Relaxed structures: Fm-3m Rb2Se(111) on P63/mmc MoS2(0001)

1 cell of Rb2Se(111) on 3 of MoS2(0001), with [1-10] along [1-100]; the film is strained by −2.7% and −2.7% in the plane and +2.7% along its normal. The learned potential PET-MAD placed the film on the substrate, for up to three pairs of terminations. DFT then relaxed up to 6 Å on each side of the interface, with the rest of the substrate held and the rest of the film rigid, and the same atoms of each slab alone.

The strained slab of Fm-3m Rb2Se(111) alone (8 Rb and 4 Se atoms), relaxed in r2SCAN+rVV10:
12
Lattice="0 5.4989 0 -4.7622 -2.7494 0 0 0 30.24" pbc="T T F"
Rb -3.188 -0.038 6.763
Se -1.6 2.711 7.997
Rb -0.012 5.46 9.264
Rb -1.594 2.711 11.526
Se -0.01 5.461 12.751
Rb -3.184 -0.041 13.981
Rb -0.007 5.46 16.265
Se -3.184 -0.038 17.49
Rb -1.597 2.709 18.72
Rb -3.181 -0.036 20.978
Se -1.596 2.72 22.258
Rb -0.01 5.46 23.547
